Relaxed structures from a DFT study of In on Ga's site in free-standing monolayer GaSe

They can include metastable forms and reference structures, such as a clean host or a free molecule. Learned potentials proposed many of the starting structures, and made any amorphous part.

A slab (Ga71InSe72, charge -1, net moment 1 μB), relaxed in HSE06:
144
Lattice="22.6561 0 0 -11.328 19.6207 0 0 0 21" pbc="T T F"
Se 0 2.214 8.038
Se -9.411 18.514 8.038
Se 9.412 18.515 8.039
Se 3.768 2.176 8.111
Se 7.549 2.182 8.075
Se 11.328 2.181 8.073
Se 15.107 2.182 8.075
Se 18.888 2.176 8.111
Se -1.889 5.449 8.091
Se 1.889 5.449 8.091
Se 5.664 5.447 8.075
Se 16.992 5.447 8.075
Se 9.44 5.45 8.071
Se 13.216 5.45 8.071
Se -3.776 8.721 8.069
Se 0 8.719 8.075
Se 3.776 8.721 8.069
Se 7.553 8.72 8.073
Se 11.328 8.72 8.071
Se 15.103 8.72 8.073
Se -5.664 11.991 8.069
Se -1.888 11.99 8.072
Se 1.889 11.99 8.072
Se 5.664 11.99 8.069
Se 9.443 11.992 8.075
Se 13.214 11.992 8.075
Se -7.554 15.261 8.091
Se -3.777 15.261 8.074
Se 0 15.261 8.072
Se 3.777 15.261 8.075
Se 7.554 15.261 8.091
Se 11.328 15.27 8.111
Se -5.665 18.533 8.091
Se -1.888 18.53 8.068
Se 1.888 18.53 8.069
Se 5.665 18.533 8.091
Ga 0 0.001 9.104
Ga 7.559 0.003 9.227
Ga 11.328 -0.001 9.221
Ga 15.097 0.003 9.227
Ga 5.668 3.273 9.239
Ga 9.439 3.271 9.225
Ga 13.217 3.271 9.225
Ga 16.988 3.272 9.239
Ga 0 6.544 9.236
Ga 3.782 6.545 9.227
Ga 7.553 6.539 9.225
Ga 11.328 6.54 9.222
Ga 15.104 6.539 9.225
Ga 18.874 6.545 9.228
Ga -5.663 9.811 9.221
Ga -1.889 9.81 9.225
Ga 1.889 9.81 9.225
Ga 5.663 9.811 9.221
Ga 9.442 9.811 9.225
Ga 13.215 9.811 9.225
Ga -3.777 13.08 9.224
Ga 0 13.081 9.223
Ga 3.777 13.08 9.224
Ga 7.551 13.073 9.227
Ga 11.328 13.076 9.239
Ga 15.105 13.074 9.227
Ga -5.661 16.349 9.235
Ga 5.661 16.349 9.236
Ga -1.888 16.352 9.224
Ga 1.888 16.352 9.224
Ga -1.875 3.271 9.252
Ga 1.875 3.271 9.251
Ga -9.433 16.363 9.251
Ga 9.434 16.362 9.251
Ga -7.559 19.609 9.251
Ga 7.559 19.609 9.251
In 0.002 -0.001 11.708
Ga 7.571 0.003 11.684
Ga 11.328 0 11.68
Ga 15.086 0.003 11.684
Ga -1.877 3.291 11.718
Ga 1.878 3.291 11.717
Ga 5.667 3.272 11.696
Ga 9.441 3.271 11.684
Ga 13.216 3.271 11.684
Ga 16.99 3.272 11.696
Ga 7.553 6.54 11.684
Ga 11.328 6.54 11.681
Ga 15.103 6.54 11.684
Ga 0 6.553 11.694
Ga 3.788 6.555 11.684
Ga 18.869 6.554 11.684
Ga -5.664 9.81 11.68
Ga -1.889 9.813 11.684
Ga 1.889 9.813 11.684
Ga 5.664 9.81 11.68
Ga 9.441 9.81 11.684
Ga 13.216 9.81 11.684
Ga -3.774 13.078 11.683
Ga 0 13.08 11.681
Ga 3.774 13.078 11.684
Ga 7.545 13.063 11.684
Ga 11.328 13.077 11.696
Ga 15.111 13.063 11.684
Ga -9.416 16.348 11.717
Ga -5.652 16.344 11.693
Ga 5.653 16.345 11.694
Ga 9.416 16.348 11.716
Ga -1.885 16.35 11.683
Ga 1.885 16.35 11.683
Ga -7.537 19.602 11.717
Ga 7.539 19.601 11.717
Se 3.777 2.181 12.842
Se 7.558 2.181 12.842
Se 11.328 2.18 12.834
Se 15.099 2.181 12.843
Se 18.88 2.18 12.842
Se -1.902 5.481 12.842
Se 1.903 5.481 12.842
Se 5.668 5.455 12.843
Se 9.442 5.451 12.835
Se 13.215 5.451 12.835
Se 16.989 5.455 12.843
Se -3.779 8.729 12.839
Se 0 8.732 12.841
Se 3.78 8.73 12.839
Se 7.552 8.72 12.834
Se 11.328 8.718 12.835
Se 15.104 8.721 12.835
Se -5.658 11.983 12.838
Se -1.886 11.991 12.835
Se 1.887 11.991 12.835
Se 5.658 11.983 12.839
Se 9.438 11.985 12.843
Se 13.218 11.985 12.843
Se -7.532 15.232 12.842
Se 7.533 15.232 12.842
Se -3.765 15.255 12.841
Se 0 15.259 12.835
Se 3.766 15.255 12.841
Se 11.328 15.26 12.842
Se -5.629 18.527 12.842
Se -1.878 18.529 12.838
Se 1.878 18.529 12.838
Se 5.63 18.528 12.842
Se 0 2.31 12.962
Se -9.325 18.465 12.962
Se 9.328 18.465 12.961

A slab (Ga71InSe72, charge -2), relaxed in HSE06:
144
Lattice="22.6561 0 0 -11.328 19.6207 0 0 0 21" pbc="T T F"
Se 9.14 18.359 7.675
Se -0.007 2.202 8.126
Se 15.088 2.182 8.144
Se 16.991 5.452 8.149
Se 9.434 11.976 8.143
Se 13.218 11.988 8.148
Se 3.741 15.241 8.135
Se 7.511 15.198 8.106
Se -9.414 18.51 8.117
Se 5.589 18.527 8.107
Se 7.512 2.175 8.244
Se 11.301 2.178 8.196
Se 18.907 2.195 8.18
Se -1.88 5.449 8.226
Se 5.639 5.419 8.244
Se 9.418 5.438 8.205
Se 13.202 5.448 8.171
Se -3.77 8.726 8.159
Se 0.002 8.708 8.2
Se 3.766 8.696 8.203
Se 7.536 8.698 8.196
Se 11.319 8.71 8.17
Se 15.102 8.719 8.164
Se -5.655 11.991 8.158
Se -1.89 11.989 8.181
Se 1.877 11.976 8.179
Se 5.643 11.958 8.157
Se -7.546 15.266 8.223
Se -3.784 15.268 8.199
Se -0.018 15.259 8.179
Se 11.355 15.277 8.178
Se -1.913 18.534 8.203
Se 1.849 18.529 8.157
Se 1.883 5.405 8.274
Se -5.703 18.549 8.273
Se 3.719 2.148 8.363
Ga 5.653 16.344 9.249
Ga 9.391 16.439 9.171
Ga 11.029 19.436 9.167
Ga 7.603 19.535 9.172
Ga 13.215 3.261 9.318
Ga 17 3.257 9.294
Ga -3.778 6.543 9.319
Ga 11.317 6.534 9.33
Ga 15.109 6.532 9.308
Ga -5.657 9.814 9.308
Ga -1.886 9.805 9.331
Ga 1.884 9.799 9.346
Ga 5.646 9.801 9.338
Ga 9.431 9.814 9.317
Ga 13.211 9.819 9.307
Ga -7.55 13.076 9.317
Ga -3.78 13.084 9.33
Ga -0.003 13.079 9.329
Ga 3.771 13.076 9.309
Ga 7.535 13.066 9.293
Ga 11.32 13.094 9.292
Ga 1.881 16.349 9.309
Ga -1.899 16.353 9.346
Ga -0.016 19.61 9.338
Ga 3.754 19.613 9.294
Ga -1.824 3.233 9.369
Ga 5.624 3.247 9.434
Ga 9.411 3.257 9.364
Ga 0.016 6.525 9.378
Ga 3.743 6.519 9.386
Ga 7.526 6.522 9.364
Ga -9.437 16.424 9.363
Ga -5.669 16.371 9.376
Ga -3.809 19.603 9.386
Ga 1.768 3.148 9.499
Ga -7.713 19.578 9.496
In 0.597 0.348 11.641
Ga 15.141 0.001 11.744
Ga 17.009 3.261 11.744
Ga 7.571 13.113 11.743
Ga 11.329 13.1 11.742
Ga 5.692 16.367 11.704
Ga 9.481 16.521 11.652
Ga 7.718 19.572 11.653
Ga -1.822 3.288 11.849
Ga 9.429 3.26 11.819
Ga 13.228 3.261 11.774
Ga 7.538 6.536 11.819
Ga 11.325 6.538 11.784
Ga 15.111 6.533 11.764
Ga -3.786 6.571 11.769
Ga 0.009 6.556 11.836
Ga 3.767 6.566 11.84
Ga -5.656 9.815 11.764
Ga -1.886 9.817 11.788
Ga 1.894 9.822 11.804
Ga 5.668 9.839 11.793
Ga 9.438 9.826 11.774
Ga 13.213 9.821 11.764
Ga -7.53 13.056 11.767
Ga -3.77 13.079 11.787
Ga 0.011 13.087 11.784
Ga 3.793 13.098 11.767
Ga -9.392 16.399 11.843
Ga -5.646 16.351 11.834
Ga -1.875 16.35 11.804
Ga 1.911 16.357 11.767
Ga -3.758 19.601 11.84
Ga 0.026 19.611 11.793
Ga 5.635 3.254 11.885
Ga 1.788 3.255 11.957
Ga -7.612 19.543 11.955
Se 18.88 2.139 12.838
Se 7.603 15.312 12.819
Se 11.293 15.282 12.834
Se 5.733 18.549 12.819
Se 11.345 2.177 12.94
Se 15.118 2.177 12.912
Se 13.221 5.448 12.921
Se 16.99 5.445 12.913
Se -1.934 5.516 12.94
Se -3.788 8.743 12.935
Se 7.558 8.737 12.94
Se 11.329 8.726 12.921
Se 15.103 8.72 12.906
Se -5.651 11.97 12.934
Se -1.877 11.997 12.935
Se 1.906 12.014 12.933
Se 5.685 12.028 12.923
Se 9.445 12.005 12.91
Se 13.21 11.992 12.912
Se -7.52 15.189 12.937
Se 0.029 15.265 12.933
Se 3.809 15.28 12.899
Se 1.93 18.531 12.923
Se 9.555 18.598 12.87
Se 3.758 2.17 13.032
Se 7.567 2.171 12.998
Se 1.905 5.544 13.027
Se 5.664 5.468 12.998
Se 9.447 5.455 12.956
Se -0.003 8.76 12.961
Se 3.794 8.769 12.967
Se -3.744 15.238 12.96
Se -5.575 18.498 13.025
Se -1.837 18.522 12.967
Se -0.084 2.486 13.325
Se -9.22 18.306 13.317

A slab (Ga71InSe72, charge -2), relaxed in HSE06:
144
Lattice="22.6561 0 0 -11.328 19.6207 0 0 0 21" pbc="T T F"
Se 1.889 5.565 7.947
Se 9.354 18.478 7.92
Se -0.01 2.196 7.995
Se 11.321 2.179 8.046
Se 15.103 2.181 8.034
Se 9.429 5.445 8.047
Se 13.212 5.448 8.038
Se 16.998 5.446 8.031
Se -3.771 8.725 8.024
Se -0.005 8.741 8.045
Se 3.782 8.739 8.046
Se 7.547 8.717 8.041
Se 11.325 8.718 8.038
Se 15.104 8.72 8.034
Se -5.662 11.996 8.035
Se -1.891 12.007 8.033
Se 1.888 12.002 8.039
Se 5.664 11.999 8.029
Se 9.442 11.993 8.04
Se 13.215 11.996 8.043
Se -0.005 15.271 8.045
Se 3.773 15.267 8.038
Se 1.879 18.535 8.039
Se 3.775 2.166 8.07
Se 7.54 2.175 8.085
Se 18.895 2.177 8.09
Se -1.869 5.449 8.082
Se 5.643 5.444 8.082
Se -7.553 15.272 8.092
Se -3.785 15.273 8.06
Se 7.553 15.255 8.058
Se 11.336 15.279 8.097
Se -9.422 18.536 8.087
Se -5.701 18.549 8.115
Se -1.903 18.537 8.063
Se 5.655 18.537 8.059
Ga 22.579 0.002 9.112
Ga 11.319 -0.001 9.199
Ga 15.096 0.004 9.194
Ga -1.831 3.252 9.245
Ga 5.622 3.254 9.241
Ga 9.427 3.264 9.209
Ga 13.216 3.263 9.189
Ga 16.999 3.266 9.198
Ga 1.873 3.394 9.234
Ga -3.762 6.541 9.189
Ga 7.53 6.533 9.204
Ga 11.318 6.533 9.188
Ga 15.114 6.533 9.181
Ga 0.038 6.553 9.233
Ga 3.736 6.552 9.233
Ga -5.652 9.81 9.178
Ga -1.885 9.822 9.188
Ga 1.888 9.814 9.2
Ga 5.658 9.821 9.194
Ga 9.431 9.809 9.188
Ga 13.215 9.811 9.185
Ga -7.548 13.082 9.201
Ga -3.774 13.09 9.193
Ga 0 13.086 9.19
Ga 3.777 13.085 9.188
Ga 7.546 13.076 9.194
Ga 11.326 13.086 9.205
Ga -5.664 16.383 9.237
Ga -1.895 16.358 9.206
Ga 1.887 16.356 9.191
Ga 5.663 16.354 9.197
Ga 9.427 16.396 9.212
Ga -3.809 19.612 9.236
Ga 7.585 19.596 9.209
Ga -9.434 16.386 9.262
Ga 3.681 0.075 9.353
Ga 1.86 2.23 11.379
Ga 15.103 0.003 11.647
Ga 13.219 3.263 11.645
Ga 16.999 3.262 11.649
Ga 11.317 6.532 11.644
Ga 15.115 6.53 11.637
Ga -3.757 6.552 11.639
Ga -5.648 9.803 11.634
Ga -1.871 9.812 11.642
Ga 5.649 9.816 11.647
Ga 9.428 9.805 11.644
Ga 13.215 9.805 11.641
Ga -3.761 13.073 11.648
Ga 0.006 13.081 11.646
Ga 3.779 13.083 11.646
Ga 7.544 13.073 11.645
Ga 1.894 16.354 11.648
In 0.151 0.072 11.69
Ga 5.621 3.249 11.702
Ga -1.819 3.276 11.717
Ga 9.435 3.261 11.663
Ga 0.114 6.496 11.701
Ga 3.659 6.501 11.7
Ga 7.521 6.53 11.658
Ga 1.89 9.805 11.659
Ga -7.533 13.055 11.653
Ga 11.324 13.078 11.658
Ga -9.401 16.338 11.724
Ga -5.635 16.346 11.693
Ga -1.881 16.351 11.663
Ga 5.666 16.353 11.652
Ga 9.424 16.402 11.68
Ga -3.773 19.605 11.694
Ga 0.008 19.618 11.654
Ga 7.604 19.591 11.681
Ga -7.547 19.604 11.802
Se 7.572 2.178 12.823
Se 11.339 2.179 12.804
Se 15.098 2.182 12.802
Se 18.866 2.177 12.786
Se 13.217 5.45 12.787
Se -1.896 5.502 12.788
Se 5.646 5.463 12.801
Se 9.437 5.452 12.802
Se 16.996 5.454 12.79
Se -3.775 8.733 12.793
Se -0.008 8.748 12.793
Se 3.789 8.749 12.797
Se 7.548 8.723 12.796
Se 11.327 8.715 12.789
Se 15.108 8.716 12.781
Se -5.647 11.968 12.799
Se -1.879 11.994 12.798
Se 1.893 12.005 12.795
Se 5.663 11.997 12.802
Se 9.435 11.98 12.8
Se 13.218 11.976 12.8
Se -7.511 15.196 12.828
Se -3.744 15.231 12.821
Se 7.541 15.238 12.792
Se 11.313 15.244 12.803
Se 0.013 15.26 12.801
Se 3.775 15.262 12.799
Se -1.855 18.524 12.821
Se 1.894 18.53 12.804
Se 5.649 18.533 12.789
Se 3.844 2.157 12.946
Se 1.893 5.481 12.891
Se -5.571 18.468 12.899
Se -9.304 18.377 13.035
Se 9.352 18.465 12.952
Se -0.087 2.343 13.08

A slab (Ga71InSe72), relaxed in rev-vdW-DF2:
144
Lattice="22.7553 0 0 -11.3777 19.7067 0 0 0 21" pbc="T T F"
Se 0.001 2.224 8.012
Se 11.378 2.19 8.049
Se 9.482 5.474 8.048
Se 13.274 5.473 8.048
Se 17.067 5.471 8.049
Se -3.792 8.759 8.044
Se 0 8.758 8.049
Se 3.792 8.759 8.045
Se 7.586 8.758 8.048
Se 11.378 8.758 8.047
Se 15.17 8.758 8.047
Se -5.688 12.043 8.044
Se -1.896 12.043 8.047
Se 1.897 12.043 8.048
Se 5.688 12.043 8.045
Se 9.484 12.044 8.049
Se 13.272 12.044 8.048
Se -3.793 15.328 8.049
Se 0 15.328 8.048
Se -9.451 18.595 8.009
Se -1.896 18.612 8.045
Se 1.897 18.612 8.046
Se 9.452 18.596 8.009
Se 3.785 2.185 8.084
Se 7.583 2.191 8.05
Se 15.173 2.191 8.051
Se 18.971 2.186 8.084
Se -1.897 5.472 8.068
Se 1.898 5.472 8.067
Se 5.689 5.471 8.05
Se -7.588 15.328 8.065
Se 3.794 15.328 8.05
Se 7.588 15.328 8.067
Se 11.378 15.335 8.082
Se -5.69 18.614 8.067
Se 5.691 18.615 8.066
Ga 0.002 0.001 9.1
Ga 7.593 0.003 9.231
Ga 11.378 -0.001 9.225
Ga 15.164 0.003 9.231
Ga 5.692 3.286 9.239
Ga 9.481 3.285 9.228
Ga 13.275 3.285 9.228
Ga 17.063 3.287 9.239
Ga 0 6.574 9.238
Ga 3.799 6.573 9.231
Ga 7.586 6.567 9.228
Ga 11.378 6.569 9.226
Ga 15.17 6.568 9.227
Ga 18.957 6.573 9.23
Ga -5.688 9.853 9.223
Ga -1.897 9.853 9.226
Ga 1.897 9.853 9.227
Ga 5.688 9.853 9.224
Ga 9.482 9.853 9.227
Ga 13.273 9.853 9.226
Ga -3.793 13.137 9.226
Ga 0 13.138 9.226
Ga 3.794 13.137 9.227
Ga 7.585 13.13 9.23
Ga 11.378 13.132 9.238
Ga 15.171 13.13 9.229
Ga -5.685 16.42 9.236
Ga -1.896 16.423 9.226
Ga 1.896 16.423 9.227
Ga 5.686 16.421 9.237
Ga 9.478 16.435 9.25
Ga 7.594 19.697 9.25
Ga -1.884 3.284 9.255
Ga 1.885 3.285 9.254
Ga -9.476 16.434 9.251
Ga -7.593 19.697 9.252
In 0 -0.001 11.704
Ga 7.603 0.002 11.686
Ga 11.378 -0.001 11.683
Ga 15.152 0.003 11.687
Ga -1.884 3.304 11.72
Ga 1.883 3.305 11.719
Ga 5.692 3.287 11.696
Ga 9.481 3.286 11.686
Ga 13.274 3.286 11.687
Ga 17.064 3.287 11.696
Ga -0.001 6.582 11.694
Ga 3.804 6.583 11.687
Ga 7.587 6.568 11.686
Ga 11.378 6.569 11.684
Ga 15.169 6.568 11.685
Ga 18.952 6.583 11.686
Ga -5.688 9.853 11.681
Ga -1.898 9.856 11.684
Ga 1.898 9.856 11.685
Ga 5.688 9.853 11.682
Ga 9.483 9.852 11.685
Ga 13.273 9.852 11.684
Ga -3.791 13.136 11.684
Ga 0 13.138 11.683
Ga 3.792 13.135 11.685
Ga 7.578 13.12 11.686
Ga 11.378 13.134 11.694
Ga 15.177 13.12 11.685
Ga -9.456 16.421 11.716
Ga -5.678 16.415 11.693
Ga -1.893 16.422 11.685
Ga 1.894 16.422 11.685
Ga 5.679 16.416 11.695
Ga 9.457 16.42 11.715
Ga -7.573 19.686 11.717
Ga 7.571 19.685 11.715
Se 3.793 2.19 12.868
Se 7.59 2.19 12.871
Se 11.378 2.189 12.863
Se 15.166 2.19 12.871
Se 18.963 2.189 12.868
Se -1.911 5.505 12.87
Se 1.91 5.505 12.87
Se 5.692 5.478 12.871
Se 9.483 5.475 12.865
Se 13.272 5.475 12.865
Se 17.063 5.479 12.87
Se -3.796 8.768 12.867
Se 0 8.771 12.869
Se 3.796 8.767 12.868
Se 7.585 8.759 12.862
Se 11.378 8.757 12.864
Se 15.17 8.759 12.861
Se -5.683 12.035 12.866
Se -1.895 12.044 12.863
Se 1.895 12.044 12.864
Se 5.683 12.035 12.868
Se 9.48 12.038 12.87
Se 13.276 12.038 12.869
Se -7.566 15.299 12.869
Se -3.783 15.322 12.868
Se 0 15.326 12.863
Se 3.784 15.322 12.869
Se 7.566 15.299 12.869
Se 11.378 15.327 12.866
Se -5.656 18.608 12.869
Se -1.887 18.61 12.868
Se 1.887 18.61 12.868
Se 5.656 18.609 12.87
Se 0 2.318 12.991
Se -9.37 18.545 12.989
Se 9.369 18.546 12.986

A slab (Ga71InSe72, charge -1, net moment 1 μB), relaxed in rev-vdW-DF2:
144
Lattice="22.7553 0 0 -11.3777 19.7067 0 0 0 21" pbc="T T F"
Se 0.001 2.226 8.009
Se 7.583 2.192 8.049
Se 11.378 2.191 8.047
Se 15.174 2.191 8.049
Se 5.69 5.472 8.049
Se 9.482 5.475 8.046
Se 13.275 5.475 8.046
Se 17.068 5.472 8.049
Se -3.791 8.759 8.043
Se 0.001 8.758 8.048
Se 3.793 8.76 8.044
Se 7.587 8.759 8.048
Se 11.379 8.759 8.046
Se 15.17 8.759 8.047
Se -5.688 12.044 8.044
Se -1.896 12.044 8.046
Se 1.898 12.043 8.047
Se 5.69 12.044 8.044
Se 9.485 12.045 8.05
Se 13.272 12.045 8.05
Se -3.793 15.329 8.048
Se 0.001 15.328 8.046
Se 3.794 15.328 8.048
Se -9.45 18.594 8.01
Se -1.896 18.612 8.043
Se 1.897 18.612 8.043
Se 9.451 18.594 8.01
Se 3.786 2.186 8.084
Se 18.971 2.186 8.084
Se -1.897 5.472 8.067
Se 1.899 5.474 8.066
Se -7.587 15.328 8.066
Se 7.589 15.328 8.066
Se 11.379 15.336 8.084
Se -5.69 18.615 8.067
Se 5.691 18.615 8.066
Ga 0.001 0.001 9.093
Ga 7.593 0.004 9.228
Ga 11.378 0 9.221
Ga 15.164 0.003 9.228
Ga 1.884 3.286 9.25
Ga 5.693 3.287 9.239
Ga 9.481 3.286 9.226
Ga 13.276 3.286 9.225
Ga 17.064 3.287 9.237
Ga 0.001 6.574 9.236
Ga 3.8 6.575 9.229
Ga 7.586 6.568 9.226
Ga 11.379 6.569 9.224
Ga 15.171 6.568 9.225
Ga 18.957 6.574 9.228
Ga -5.687 9.854 9.222
Ga -1.896 9.854 9.224
Ga 1.898 9.854 9.225
Ga 5.689 9.854 9.222
Ga 9.483 9.854 9.226
Ga 13.274 9.854 9.226
Ga -7.583 13.131 9.229
Ga -3.792 13.138 9.224
Ga 0.001 13.138 9.224
Ga 3.794 13.138 9.225
Ga 7.585 13.131 9.229
Ga 11.379 13.134 9.239
Ga -5.684 16.421 9.236
Ga -1.895 16.424 9.224
Ga 1.897 16.424 9.224
Ga 5.686 16.421 9.235
Ga -1.883 3.284 9.251
Ga -9.475 16.434 9.251
Ga 9.477 16.433 9.251
Ga -7.593 19.698 9.253
Ga 7.592 19.697 9.251
In 0.001 0.002 11.7
Ga 7.605 0.004 11.686
Ga 11.379 0 11.682
Ga 15.153 0.003 11.686
Ga -1.884 3.305 11.719
Ga 1.885 3.302 11.718
Ga 5.693 3.287 11.698
Ga 9.482 3.286 11.686
Ga 13.275 3.286 11.686
Ga 17.064 3.287 11.696
Ga -3.803 6.584 11.686
Ga 0.002 6.581 11.696
Ga 3.805 6.583 11.687
Ga 7.587 6.569 11.687
Ga 11.379 6.569 11.684
Ga 15.17 6.569 11.686
Ga -5.688 9.854 11.682
Ga -1.896 9.856 11.685
Ga 1.898 9.856 11.686
Ga 5.69 9.854 11.683
Ga 9.483 9.853 11.687
Ga 13.274 9.853 11.686
Ga -3.79 13.136 11.685
Ga 0.001 13.138 11.683
Ga 3.792 13.136 11.685
Ga 7.58 13.121 11.687
Ga 11.379 13.135 11.697
Ga 15.177 13.121 11.687
Ga -9.457 16.422 11.719
Ga -5.677 16.416 11.695
Ga -1.893 16.423 11.685
Ga 1.895 16.423 11.685
Ga 5.679 16.417 11.695
Ga 9.459 16.422 11.719
Ga -7.569 19.686 11.72
Ga 7.574 19.687 11.719
Se 3.794 2.19 12.869
Se 7.591 2.191 12.87
Se 11.379 2.19 12.861
Se 15.166 2.191 12.87
Se 18.963 2.191 12.868
Se -1.91 5.505 12.869
Se 1.912 5.503 12.869
Se 5.693 5.479 12.871
Se 9.484 5.476 12.864
Se 13.273 5.475 12.863
Se 17.064 5.479 12.87
Se -3.795 8.768 12.867
Se 0.001 8.77 12.869
Se 3.797 8.768 12.867
Se 7.586 8.759 12.862
Se 11.379 8.757 12.864
Se 15.172 8.759 12.861
Se -5.682 12.036 12.866
Se -1.894 12.044 12.863
Se 1.896 12.044 12.863
Se 5.684 12.036 12.867
Se 9.48 12.039 12.871
Se 13.277 12.039 12.871
Se -7.565 15.3 12.87
Se -3.782 15.322 12.868
Se 0.001 15.326 12.863
Se 3.784 15.322 12.868
Se 7.567 15.3 12.87
Se 11.379 15.328 12.87
Se -5.653 18.609 12.871
Se -1.886 18.611 12.866
Se 1.888 18.611 12.866
Se 5.656 18.61 12.869
Se 0 2.319 12.991
Se -9.37 18.549 12.989
Se 9.372 18.549 12.989

A slab (Ga71InSe72, charge -2), relaxed in rev-vdW-DF2:
144
Lattice="22.7553 0 0 -11.3777 19.7067 0 0 0 21" pbc="T T F"
Se 9.163 18.429 7.653
Se 0.003 2.234 8.082
Se 15.157 2.193 8.11
Se 18.995 2.205 8.149
Se 13.262 5.472 8.134
Se 17.063 5.474 8.113
Se 11.37 8.75 8.134
Se -3.787 8.766 8.123
Se 15.169 8.758 8.13
Se -5.679 12.044 8.122
Se -1.898 12.041 8.145
Se 1.887 12.028 8.143
Se 5.668 12.009 8.122
Se 9.478 12.03 8.109
Se 13.273 12.04 8.112
Se -0.017 15.327 8.143
Se 3.759 15.308 8.103
Se 7.546 15.267 8.072
Se 11.407 15.348 8.147
Se -9.435 18.591 8.077
Se 1.857 18.61 8.122
Se 5.616 18.609 8.073
Se 7.549 2.188 8.202
Se 11.354 2.188 8.161
Se 1.893 5.43 8.243
Se 5.669 5.444 8.202
Se -1.888 5.471 8.191
Se 9.461 5.462 8.166
Se 0.003 8.747 8.163
Se 3.783 8.739 8.161
Se 7.571 8.739 8.161
Se -7.582 15.335 8.189
Se -3.8 15.335 8.162
Se -5.727 18.631 8.242
Se -1.916 18.613 8.161
Se 3.74 2.16 8.324
Ga 11.099 19.538 9.134
Ga 5.679 16.417 9.242
Ga 9.43 16.504 9.166
Ga 7.63 19.622 9.167
Ga 13.275 3.278 9.309
Ga 17.074 3.273 9.286
Ga 11.369 6.564 9.318
Ga 15.175 6.56 9.299
Ga 18.958 6.572 9.311
Ga -1.896 9.848 9.319
Ga 1.895 9.843 9.335
Ga 5.671 9.845 9.327
Ga -5.681 9.858 9.299
Ga 9.476 9.858 9.309
Ga 13.269 9.862 9.298
Ga -3.797 13.14 9.319
Ga -0.003 13.136 9.319
Ga 3.789 13.131 9.301
Ga 7.568 13.123 9.283
Ga 15.171 13.132 9.31
Ga 11.371 13.151 9.285
Ga -1.906 16.426 9.335
Ga 1.889 16.423 9.301
Ga -0.015 19.695 9.327
Ga 3.77 19.699 9.284
Ga -1.826 3.249 9.359
Ga 5.656 3.266 9.42
Ga 9.456 3.274 9.352
Ga 0.01 6.557 9.367
Ga 3.769 6.556 9.371
Ga 7.563 6.552 9.352
Ga -5.693 16.436 9.365
Ga -9.476 16.5 9.356
Ga -3.815 19.693 9.371
Ga 1.783 3.189 9.474
Ga -7.722 19.657 9.472
Ga 9.516 16.576 11.648
Ga 7.734 19.661 11.649
Ga 15.201 0.004 11.738
In 0.506 0.294 11.697
Ga 17.081 3.279 11.739
Ga 7.604 13.163 11.737
Ga 11.38 13.154 11.738
Ga 5.715 16.437 11.699
Ga -1.826 3.299 11.842
Ga 9.47 3.277 11.811
Ga 13.287 3.277 11.768
Ga -3.801 6.599 11.765
Ga 0.004 6.584 11.825
Ga 3.793 6.597 11.827
Ga 7.573 6.563 11.811
Ga 11.376 6.568 11.776
Ga 15.178 6.561 11.757
Ga -5.678 9.86 11.757
Ga -1.896 9.86 11.778
Ga 1.903 9.864 11.795
Ga 5.693 9.881 11.784
Ga 9.481 9.869 11.767
Ga 13.271 9.864 11.757
Ga -7.563 13.116 11.764
Ga -3.787 13.134 11.778
Ga 0.011 13.144 11.776
Ga 3.809 13.153 11.76
Ga -5.673 16.418 11.823
Ga -1.884 16.423 11.795
Ga 1.918 16.429 11.76
Ga -9.434 16.476 11.838
Ga -3.768 19.693 11.826
Ga 0.026 19.697 11.784
Ga 1.795 3.275 11.944
Ga 5.662 3.269 11.874
Ga -7.643 19.624 11.942
Se 7.633 15.376 12.841
Se 5.754 18.63 12.842
Se 18.966 2.15 12.859
Se 15.185 2.191 12.934
Se 13.279 5.473 12.941
Se 17.064 5.469 12.935
Se 11.379 8.764 12.941
Se 15.171 8.759 12.923
Se 13.268 12.044 12.934
Se 5.708 12.077 12.944
Se 9.49 12.056 12.933
Se 3.825 15.346 12.917
Se 11.345 15.351 12.857
Se 1.935 18.611 12.945
Se 9.58 18.67 12.898
Se 3.769 2.176 13.041
Se 7.598 2.184 13.016
Se 11.394 2.187 12.957
Se -1.939 5.531 12.961
Se 5.69 5.489 13.016
Se 9.489 5.479 12.974
Se 1.915 5.558 13.029
Se -3.803 8.782 12.955
Se -0.003 8.795 12.977
Se 3.81 8.806 12.985
Se 7.591 8.774 12.957
Se -5.674 12.022 12.955
Se -1.886 12.049 12.953
Se 1.914 12.064 12.951
Se -7.558 15.262 12.959
Se -3.763 15.307 12.976
Se 0.027 15.332 12.951
Se -5.607 18.586 13.028
Se -1.847 18.603 12.985
Se -0.075 2.505 13.347
Se -9.247 18.39 13.343
